Relaxed crystal structures

Na4MnH6 (Im-3m), relaxed in r2SCAN:
{"group": "Im-3m", "cell": {"a": 6.668}, "sites": [["Na", "8c", 0.25, 0.25, 0.25], ["Mn", "2a", 0, 0, 0], ["H", "12e", 0.2551, 0, 0]]}

NaAlH4 (I41/a), relaxed in r2SCAN:
{"group": "I4_1/a", "origin": 2, "cell": {"a": 4.957, "c": 11.044}, "sites": [["Na", "4a", 0, 0.25, 0.125], ["Al", "4b", 0, 0.25, 0.625], ["H", "16f", 0.237, 0.3903, 0.5444]]}

NaBH4 (P42/nmc), relaxed in r2SCAN:
{"group": "P4_2/nmc", "origin": 1, "cell": {"a": 4.294, "c": 5.803}, "sites": [["Na", "2a", 0, 0, 0], ["B", "2b", 0, 0, 0.5], ["H", "8g", 0, 0.2325, 0.6205]]}

NaB2H7 (Pnn2), relaxed in r2SCAN:
{"group": "Pnn2", "cell": {"a": 5.914, "b": 6.945, "c": 4.308}, "sites": [["Na", "2a", 0, 0, 0], ["B", "4c", 0.1415, 0.3971, 0.035], ["H", "2b", 0, 0.5, 0.1958], ["H", "4c", 0.3078, 0.4961, 1.0073], ["H", "4c", 0.162, 0.2801, 0.2414], ["H", "4c", 0.0768, 0.329, 0.795]]}

NaB2H7 (P21212), relaxed in r2SCAN:
{"group": "P2_12_12", "cell": {"a": 5.868, "b": 6.919, "c": 4.284}, "sites": [["Na", "2a", 0, 0, 0.2033], ["B", "4c", 0.1423, 0.6023, 0.2431], ["H", "2b", 0, 0.5, 0.0771], ["H", "4c", 0.0624, 0.6866, 0.462], ["H", "4c", 0.1847, 0.7076, 0.0237], ["H", "4c", 0.1985, 0.0001, 0.6925]]}

Na(BH4)2 (Fm-3m), relaxed in r2SCAN:
{"group": "Fm-3m", "cell": {"a": 7.068}, "sites": [["Na", "4a", 0, 0, 0], ["B", "8c", 0.25, 0.25, 0.25], ["H", "32f", 0.3508, 0.3508, 0.3508]]}

Na(BH4)2 (P-3m1), relaxed in r2SCAN:
{"group": "P-3m1", "cell": {"a": 4.306, "c": 6.17}, "sites": [["Na", "1a", 0, 0, 0], ["B", "2d", "1/3", "2/3", 0.2506], ["H", "2d", "1/3", "2/3", 0.4601], ["H", "6i", 0.4915, 0.983, 0.2059]]}
